Relaxed structures: amorphous As27Ge13Se52Te8

A learned potential made each cell by melting and quenching, and DFT then relaxed it at 0 K.

A cell of the glass, with its volume free (As26Ge13Se51Te8), relaxed in r2SCAN+rVV10:
98
Lattice="14.5135 0 0 0 14.5135 0 0 0 14.5135" pbc="T T T"
Se 9.724 1.222 0.008
Ge 4.468 8.27 0.028
Ge 1.254 9.989 0.266
Ge 9.31 13.412 0.517
Se 4.973 3.095 0.562
Se 1.012 3.915 0.611
Ge 9.61 5.997 0.58
Se 5.548 13.53 0.786
Se 7.77 10.421 1.097
As 0.041 7.233 1.348
As 2.166 5.846 1.449
Se 11.356 4.931 1.838
As 6.337 5.787 2.108
Se 8.281 7.222 2.096
Se 11.705 8.676 2.211
As 4.82 11.628 2.15
Ge 2.522 0.189 2.288
Se 1.091 9.155 2.46
Te 4.796 7.885 2.567
Se 2.661 12.292 2.842
Se 9.554 13.326 2.866
Ge 8.07 11.506 3.21
Se 0.397 0.476 3.56
Se 4.291 1.224 3.641
As 11.557 6.611 3.55
Se 13.835 5.799 3.865
Ge 11.231 9.954 4.153
Se 12.411 12.009 4.154
Se 6.046 12.103 4.228
Se 8.963 9.995 4.803
Se 2.363 7.416 5.293
Se 11.322 2.729 5.387
Se 8.809 5.25 5.592
Ge 3.374 0.838 5.741
As 0.942 1.253 5.711
Se 4.726 4.263 5.811
As 0.101 6.68 5.999
Se 1.161 10.788 6.036
Se 12.241 8.914 6.051
Ge 13.351 11.046 6.123
As 11.701 0.634 6.519
Se 3.936 13.148 6.53
Se 9.388 14.385 6.489
Se 0.892 4.477 6.634
Ge 2.992 5.587 6.653
As 9.98 3.741 7.099
Se 7.474 6.23 7.247
As 4.153 2.531 7.439
Se 0.539 14.238 7.546
Se 11.484 5.57 7.723
As 2.042 12.369 7.722
Se 6.369 1.729 7.841
Se 3.932 9.569 8.028
As 10.37 11.113 8.065
Se 12.572 12.118 8.115
Se 7.477 9.522 8.334
As 9.118 7.641 8.374
As 1.944 8.279 8.578
As 9.576 13.393 8.651
Se 3.166 6.201 8.982
Te 11.654 1.402 9.106
Se 13.87 2.656 9.13
Te 7.022 12.89 9.239
Ge 12.786 4.722 9.549
As 6.337 2.977 9.898
Se 3.693 0.243 10.077
Se 14.316 6.431 10.199
Te 12.493 8.238 10.251
As 4.416 9.748 10.38
As 7.862 10.527 10.464
Se 10.281 10.748 10.474
Se 8.642 6.809 10.581
Se 1.072 11.13 10.676
Te 8.499 1.955 11.005
Te 5.23 7.285 10.955
As 2.141 8.985 11.019
As 1.763 1.289 11.186
Se 13.388 13.376 11.326
As 5.208 1.38 11.492
Se 11.518 4.435 11.555
Ge 10.811 6.703 11.558
As 7.151 14.339 11.553
Se 2.702 3.46 11.661
As 11.241 13.957 12.235
As 13.763 11.199 12.319
Te 6.677 8.234 13.168
Se 0.09 8.29 13.635
Se 10.694 7.644 13.719
Te 2.06 0.444 13.793
Se 3.114 6.435 13.804
Se 10.867 12.097 13.763
Se 11.976 1.03 13.875
Se 8.338 4.389 13.943
Se 3.476 10.334 13.931
Ge 2.836 2.888 14.002
As 5.956 5.175 14.169
As 7.282 12.302 14.18
Se 0.239 12.057 14.36

A cell of the glass, with its volume free (As28Ge13Se53Te8), relaxed in r2SCAN+rVV10:
102
Lattice="14.5689 0 0 0 14.5689 0 0 0 14.5689" pbc="T T T"
As 13.071 8.89 0.296
As 0.63 2.713 0.505
As 3.702 3.848 0.535
Te 8.485 5.144 0.486
Se 8.355 13.666 1.038
As 14.185 0.473 1.153
As 5.902 2.904 1.395
Ge 11.812 6.168 1.516
Se 1.715 14.001 1.676
Te 4.945 0.578 2.031
Se 12.536 3.723 1.976
Ge 9.572 11.825 1.991
Se 13.788 7.626 2.16
As 2.237 8.559 2.207
Se 3.515 10.6 2.221
As 6.268 8.055 2.678
Se 11.717 12.534 2.726
Te 4.06 6.688 2.84
As 7.933 6.175 2.867
Se 9.789 7.819 2.885
Se 8.704 1.897 3.019
As 7.311 14.513 3.079
Se 5.597 4.025 3.539
Se 8.002 11.094 3.596
Se 1.038 3.081 3.855
Ge 13.437 4.033 4.099
Te 1.551 13.612 4.223
Ge 2.641 11.229 4.357
As 8.965 9.139 4.779
Te 7.388 2.739 5.013
Se 13.392 6.198 5.122
Se 6.806 8.14 5.102
Se 1.318 9.412 5.219
As 9.395 13.685 5.241
Te 11.655 12.338 5.297
Se 4.766 11.175 5.493
Se 11.999 2.981 5.715
As 2.361 3.825 5.741
Se 9.619 6.106 6.126
Se 3.664 1.86 6.151
Ge 11.79 5.184 6.566
Se 9.661 1.056 6.807
Se 7.962 12.493 6.824
As 4.623 12.897 7.145
Se 0.007 1.379 7.238
Se 12.456 8.606 7.323
Se 4.199 8.166 7.402
Se 2.206 12.868 7.415
As 2.154 9.457 7.504
Ge 2.192 0.657 7.641
As 0.682 3.631 7.566
Te 6.382 5.031 7.764
As 13.433 10.716 7.923
As 0.996 7.311 8.1
Ge 8.131 14.451 8.128
As 8.775 6.055 8.366
Se 8.393 8.424 8.552
Se 11.41 11.848 8.581
Se 6.072 0.92 8.669
Se 12.25 5.196 8.891
As 3.227 6.603 8.922
Se 5.445 11.547 9.023
As 2.764 3.52 9.096
As 12.147 7.566 9.512
Se 2.702 1.228 9.871
Se 9.154 3.065 9.915
Se 14.446 13.271 10.089
Se 12.513 1.381 10.242
Se 5.832 4.492 10.214
Ge 14.206 9.977 10.196
Se 9.152 13.782 10.188
As 14.531 7.591 10.324
Ge 6.917 2.363 10.391
As 7.444 8.283 10.807
As 12.14 12.607 10.774
Ge 10.246 1.249 10.898
Se 1.514 4.45 10.922
Se 1.265 11.551 10.89
As 4.947 13.047 10.851
Se 3.621 7.74 11.066
Se 8.344 10.498 11.343
Se 9.178 6.783 11.607
Se 12.429 10.463 11.721
As 7.15 13.571 12.103
Ge 2.97 5.784 12.267
Se 4.408 11.233 12.383
Se 6.616 1.361 12.54
Ge 12.808 1.281 12.639
Se 10.467 1.155 13.234
Se 13.718 3.337 13.294
Se 4.938 4.878 13.288
Se 14.061 14.045 13.496
Ge 7.721 10.429 13.649
Se 12.209 6.923 13.663
Se 0.541 9.769 13.826
Se 2.676 2.003 13.926
As 9.138 7.435 13.924
Se 1.457 6.249 14.039
Se 6.749 8.313 14.006
As 2.44 8.423 14.314
Te 5.872 12.279 14.273
Se 9.941 10.65 14.538

A cell of the glass, with its volume free (As26Ge13Se51Te8), relaxed in r2SCAN+rVV10:
98
Lattice="14.4031 0 0 0 14.4031 0 0 0 14.4031" pbc="T T T"
Se 7.542 12.112 0.018
As 1.309 8.963 0.087
Ge 0.866 3.157 0.527
As 4.335 3.611 0.608
Se 9.288 8.694 0.65
Se 13.56 13.572 0.596
Ge 12.227 1.145 0.692
Ge 7.224 9.859 0.716
As 6.129 6.693 0.904
Ge 11.829 12.008 0.974
As 5.7 13.291 1.062
Se 0.336 5.007 1.887
Se 1.713 1.49 2.021
Te 9.164 4.872 2.002
As 12.326 4.28 2.077
Te 3.93 5.935 2.115
As 3.124 10.232 2.279
Se 10.151 13.007 2.305
Se 1.586 12.091 2.395
Te 12.717 9.912 2.495
Se 12.371 2.015 2.886
Se 6.882 9.614 3.058
As 10.384 6.756 3.313
As 5.934 2.951 3.43
Te 5.199 11.436 3.483
As 2.394 3.134 3.652
Se 2.208 8.696 3.928
As 0.183 11.274 4.186
As 11.943 5.145 4.41
Ge 11.204 12.522 4.396
Se 7.62 1.604 4.537
Se 4.151 1.7 4.517
Se 11.158 10.153 4.504
Se 13.793 6.689 4.61
Se 13.424 13.378 4.55
Se 6.159 4.823 4.955
Se 8.86 7.555 5.021
Se 0.643 2.922 5.366
Se 2.579 12.069 5.711
Se 9.562 13.389 5.838
Ge 0.662 5.218 6.006
Ge 2.766 9.727 6.003
Ge 7.473 3.303 6.207
Se 2.914 6.005 6.179
Se 5.004 8.979 6.385
Se 9.667 4.112 6.692
Ge 9.109 6.405 7.072
Se 5.867 12.886 7.32
Se 3.017 0.473 7.523
Se 1.152 9.201 7.649
As 0.615 0.752 7.83
Se 8.283 10.075 7.786
Ge 5.97 10.569 7.892
As 10.643 12.909 7.942
Se 10.988 7.534 7.966
Se 12.113 1.813 8.131
Ge 1.913 6.957 8.111
As 2.649 12.585 8.148
Se 6.502 2.512 8.235
Te 6.781 6.526 8.233
Se 14.399 5.551 8.275
Se 0.299 12.858 8.529
As 10.036 0.764 8.72
As 7.017 13.472 9.304
As 8.912 11.764 9.371
As 8.363 3.318 9.553
Se 0.942 1.861 9.95
Se 3.236 6.983 10.051
Se 5.062 10.29 10.08
Se 12.465 9.617 10.188
As 13.006 1.935 10.406
Se 7.456 5.403 10.383
Ge 11.007 7.677 10.369
Se 3.669 13.658 10.867
As 5.697 12.34 11.131
Se 12.648 14.041 11.089
As 10.3 14.382 11.078
Se 11.803 5.712 11.276
As 1.294 7.682 11.335
Se 9.017 8.505 11.373
Se 7.883 2.242 11.684
Se 0.534 11.58 12.066
As 10.242 2.173 12.215
As 2.141 9.825 12.348
Ge 12.957 10.287 12.4
Se 11.008 11.406 13.229
As 3.222 14.326 13.157
Se 2.568 3.452 13.288
As 8.631 7.13 13.317
Se 13.415 2.542 13.561
Te 2.306 6.734 13.577
Te 5.52 1.037 13.661
Se 5.974 4.849 13.74
Te 10.649 5.489 13.798
Se 13.377 8.492 13.904
Se 5.478 8.726 13.98
Se 9.955 1.039 14.349
Se 3.852 12.26 14.311

A cell of the glass, with its volume free (As28Ge13Se53Te8), relaxed in r2SCAN+rVV10:
102
Lattice="14.5199 0 0 0 14.5199 0 0 0 14.5199" pbc="T T T"
As 13.794 6.192 0.032
Se 2.358 8.067 0.169
Se 13.642 9.972 0.22
Se 0.422 12.854 0.249
As 4.69 7.645 0.52
As 12.156 8.077 0.493
Te 8.741 7.318 0.633
Se 10.984 13.295 0.797
As 11.302 2.74 1.215
Se 7.502 1.649 1.316
Ge 7.943 3.973 1.354
Se 13.323 3.53 2.249
Se 1.884 0.607 2.297
Se 10.028 4.435 2.409
Se 9.677 10.159 2.4
Te 2.8 11.224 2.439
Se 7.976 13.082 2.429
Se 6.241 5.142 2.513
As 1.932 8.681 2.536
As 3.419 2.45 2.575
Se 2.088 4.434 2.653
As 7.202 7.367 2.776
Se 12.567 7.636 2.829
As 11.76 13.231 3.048
Se 3.809 7.677 3.454
As 5.036 10.44 3.462
Te 10.762 1.136 3.631
Ge 10.559 8.493 3.838
Te 5.876 12.998 3.849
As 9.639 12.072 3.876
Se 8.945 6.831 4.391
Ge 12.722 2.809 4.452
Se 6.08 2.003 4.862
Ge 1.425 4.39 4.941
As 3.674 1.792 5.018
Se 0.497 6.556 5.156
Se 0.282 2.317 5.467
Se 4.049 10.455 5.692
Se 11.34 9.38 5.923
Se 7.634 10.236 5.905
Se 0.249 11.373 5.906
Se 5.653 6.798 5.98
Se 11.67 4.254 6.122
Se 3.329 3.86 6.232
As 14.235 13.685 6.296
Se 8.37 14.085 6.447
As 10.38 0.865 6.714
Ge 5.692 9.098 6.659
Se 8.185 3.982 6.907
Te 11.739 13.16 7.022
As 6.187 2.674 7.147
Ge 9.331 9.334 7.268
As 14.055 6.885 7.37
Ge 7.171 6.008 7.658
Se 5.056 13.998 7.794
As 1.68 11.468 7.904
As 7.134 0.595 8.239
Se 1.236 8.388 8.197
Ge 12.762 3.891 8.264
Se 9.176 7.188 8.28
Se 0.97 13.743 8.36
Se 0.393 4.937 8.462
Se 9.987 1.917 8.943
Se 13.584 1.776 9.034
Se 5.408 9.041 8.991
As 4.183 6.946 9.136
As 14.418 10.21 9.096
Te 9.502 11.125 9.185
As 5.679 12.28 9.408
Se 6.006 5.412 9.644
Se 11.53 5.145 9.903
As 11.669 0.619 9.973
Se 3.538 11.692 10.426
Se 2.652 0.824 10.949
Se 2.71 4.255 11
Ge 9.608 9.661 11.327
Se 6.302 13.687 11.317
As 4.305 2.49 11.417
Se 0.722 10.245 11.369
As 13.24 4.559 11.53
Te 3.508 7.88 11.521
Se 7.925 7.999 11.549
Se 11.739 8.562 11.542
Ge 3.987 13.598 11.798
Se 12.159 12.424 11.931
As 11.219 1.984 12.051
Se 14.452 6.547 12.239
Ge 13.125 10.29 12.432
Se 9.421 0.531 12.616
As 5.022 6.323 12.891
Se 9.081 10.981 13.237
Se 13.202 1.345 13.316
As 3.018 4.918 13.316
As 7.462 1.851 13.42
Se 8.121 4.18 13.488
Ge 7.629 9.134 13.639
Te 11.648 4.855 13.652
Se 4.169 2.782 13.833
Ge 12.877 13.594 13.899
Se 3.86 13.507 14.151
Se 5.513 9.872 14.317
As 1.849 0.326 14.425

A cell of the glass, with its volume free (As26Ge13Se51Te8), relaxed in r2SCAN+rVV10:
98
Lattice="14.3854 0 0 0 14.3854 0 0 0 14.3854" pbc="T T T"
Se 0.249 13.555 0.248
As 5.112 11.645 0.43
Se 1.927 6.899 0.47
Se 12.849 8.203 0.593
As 8.271 9.691 0.724
As 2.426 4.596 0.878
Se 13.624 2.8 0.989
Se 4.86 4.691 1.011
Te 10.24 4.52 1.543
Se 10.793 11.536 1.564
As 8.45 0.328 1.812
Ge 0.148 0.782 1.846
As 8.229 6.261 1.775
Se 5.177 8.593 1.957
As 13.042 11.908 2.342
Se 9.355 8.273 2.368
Ge 5.054 6.344 2.703
Ge 1.438 7.223 2.741
Se 0.94 9.552 2.687
Se 7.729 2.452 2.791
Se 2.017 1.53 3.147
Se 12.514 14.174 3.067
Se 13.821 6.13 3.42
Se 2.931 12.112 3.412
As 5.245 14.367 3.392
Te 7.473 12.961 3.507
Se 7.063 5.734 3.851
Se 3.19 6.544 4.234
Se 13.115 2.886 4.396
As 12.41 10.594 4.388
Se 4.605 3.193 4.508
As 2.211 10.19 4.611
As 6.47 1.645 4.694
As 0.422 4.523 4.905
As 1.74 0.187 5.125
As 3.949 13.344 5.26
Se 10.193 1.122 5.541
Se 10.824 12.029 5.484
As 12.11 14.051 5.6
Se 10.472 5.113 6.001
Te 0.072 11.021 6.07
Ge 11.559 2.98 6.167
As 0.147 8.226 6.474
Ge 3.878 2.692 6.694
Se 1.64 1.95 6.794
As 7.511 10.787 6.927
Se 5.308 8.059 7.07
Se 14.29 5.396 7.178
Se 12.326 8.428 7.43
Ge 11.989 6.074 7.548
Se 5.185 0.944 7.646
Se 3.995 4.844 7.66
Se 5.257 10.316 7.657
Se 7.72 12.897 8.02
Se 12.832 2.495 8.101
Se 7.544 5.535 8.228
Se 1.791 8.372 8.197
As 8.734 9.099 8.422
Se 2.448 12.908 8.511
Se 9.031 2.582 8.783
Se 11.341 13.747 9.071
Ge 6.094 7.159 9.185
As 3.461 0.52 9.408
Se 13.795 11.243 9.426
Ge 11.085 1.672 9.485
Se 10.371 10.423 9.477
Ge 9.376 12.567 9.715
Ge 9.138 4.756 9.821
Se 11.283 5.834 9.809
As 3.697 4.344 10.002
Ge 0.704 9.334 10.086
Se 0.122 0.564 10.176
Se 7.263 8.872 10.304
As 6.807 0.96 10.514
As 1.083 12.628 10.515
Se 4.362 6.535 10.732
Te 4.94 13.634 11.18
Te 5.857 3.294 11.299
Se 13.855 7.78 11.383
Se 2.312 10.137 11.523
Se 11.534 2.326 11.688
Se 8.77 12.762 12.001
As 13.12 0.493 12.141
Se 0.255 4.291 12.146
Te 8.474 4.873 12.325
As 8.343 0.739 12.473
As 2.559 4.097 12.823
Se 13.127 11.103 12.888
Se 5.508 10.06 13.047
Se 9.57 9.392 13.089
Ge 0.122 2.176 13.235
Se 2.472 1.726 13.299
As 0.186 9.173 13.258
Te 10.846 5.842 13.643
Se 3.258 12.64 14.134
Ge 11.542 10.016 14.244
Te 6.563 0.117 14.308
As 6.427 8.228 14.3

A cell of the glass, with its volume free (As28Ge13Se53Te8), relaxed in r2SCAN+rVV10:
102
Lattice="14.5974 0 0 0 14.5974 0 0 0 14.5974" pbc="T T T"
As 7.913 8.431 0.084
Se 14.334 10.523 0.446
Se 8.744 10.627 0.642
As 13.868 6.866 0.675
As 9.278 13.846 0.808
Te 12.543 14.305 1.02
As 12.564 8.941 1.064
Te 4.297 6.321 1.267
As 7.065 12.705 1.337
Se 0.5 3.089 1.356
Se 11.812 5.813 1.428
As 2.44 8.178 1.401
Se 2.312 13.157 1.624
Se 5.973 0.455 2.212
Se 3.984 9.863 2.213
Se 8.2 5.709 2.43
Se 12.154 12.185 2.415
As 7.155 7.907 2.455
Ge 13.953 1.373 2.601
As 9.31 0.42 3.08
Ge 3.84 14.25 3.05
As 2.404 11.339 3.26
Se 12.694 9.059 3.478
Se 12.25 2.74 3.599
Te 3.497 5.227 3.642
Ge 12.357 6.685 3.609
Se 9.035 8.938 3.615
As 7.323 13.634 3.663
Se 2.907 1.612 3.905
Se 14.582 5.848 3.974
Ge 10.848 13.342 4.033
As 0.856 0.413 4.436
Se 4.127 12.461 4.574
As 8.536 5.746 4.813
Se 8.295 3.327 4.956
As 3.269 7.474 4.956
As 7.752 10.444 5.022
Se 10.971 5.779 5.287
Se 5.614 7.747 5.403
Se 12.583 13.962 5.552
Ge 12.588 1.749 5.717
Te 9.949 11.672 5.833
Se 0.315 1.935 6.241
Ge 0.273 6.579 6.211
As 5.478 4.255 6.851
Se 2.528 6.184 6.861
Se 14.28 8.774 6.903
Se 7.86 9.538 7.248
Se 7.146 0.854 7.276
As 7.733 3.19 7.316
Se 11.167 2.512 7.41
Se 4.023 10.422 7.455
Se 3.8 2.715 7.587
As 5.635 8.64 7.632
Se 13.522 5.352 7.671
As 11.034 8.226 7.929
Se 9.776 6.208 8.403
Ge 5.324 1.313 8.727
Se 9.643 13.106 8.713
Se 5.698 5.717 8.752
As 13.268 7.512 8.767
As 11.625 11.684 9.127
Te 12.177 0.956 9.196
Se 4.319 13.844 9.247
Se 0.87 13.254 9.251
As 14.325 2.209 9.824
As 3.976 10.72 9.863
Se 10.851 9.558 9.982
As 2.305 0.34 10.182
Se 6.35 11.137 10.17
As 8.61 6.129 10.501
Se 3.837 8.344 10.491
Se 13.285 4.207 10.642
Te 2.245 4.411 10.569
Ge 4.879 4.419 10.578
Se 7.77 8.389 10.563
Se 6.059 2.338 10.732
Se 8.898 14.008 10.802
Se 0.514 10.035 10.946
Ge 14.479 12.306 11.195
Se 9.38 3.191 11.253
Se 12.106 12.558 11.313
Ge 5.791 7.866 11.755
As 6.16 12.865 11.839
Se 10.351 6.538 12.129
Ge 9.985 1.141 12.24
Se 5.757 5.591 12.488
Ge 2.719 13.998 12.482
Se 12.326 1.329 12.841
As 12.724 3.684 12.91
Se 13.423 7.388 12.949
Te 8.605 11.921 12.914
Se 4.135 12.102 12.924
As 10.269 4.354 13.145
Ge 0.368 9.19 13.169
Se 0.577 13.265 13.22
Te 1.936 4.7 13.259
Se 2.58 8.445 13.601
As 1.087 2.26 13.756
Se 5.745 9.064 13.839
Se 3.286 1.151 13.98
Se 8.485 1.126 14.129
